Relaxed crystal structures

LaRh3Si2 (P6/mmm), relaxed in PBEsol:
{"group": "P6/mmm", "cell": {"a": 5.577, "c": 3.629}, "sites": [["La", "1a", 0, 0, 0], ["Si", "2c", "1/3", "2/3", 0], ["Rh", "3g", 0.5, 0, 0.5]]}

LaPt2Be3 (P6/mmm), relaxed in r2SCAN:
{"group": "P6/mmm", "cell": {"a": 5.354, "c": 3.727}, "sites": [["La", "1a", 0, 0, 0], ["Pt", "2c", "1/3", "2/3", 0], ["Be", "3g", 0.5, 0, 0.5]]}

ScPt2Be3 (P6/mmm), relaxed in r2SCAN:
{"group": "P6/mmm", "cell": {"a": 4.948, "c": 3.767}, "sites": [["Sc", "1a", 0, 0, 0], ["Pt", "2c", "1/3", "2/3", 0], ["Be", "3g", 0.5, 0, 0.5]]}

LaPt3Si2 (P6/mmm), relaxed in r2SCAN:
{"group": "P6/mmm", "cell": {"a": 5.699, "c": 3.793}, "sites": [["La", "1a", 0, 0, 0], ["Si", "2c", "1/3", "2/3", 0], ["Pt", "3g", 0.5, 0, 0.5]]}
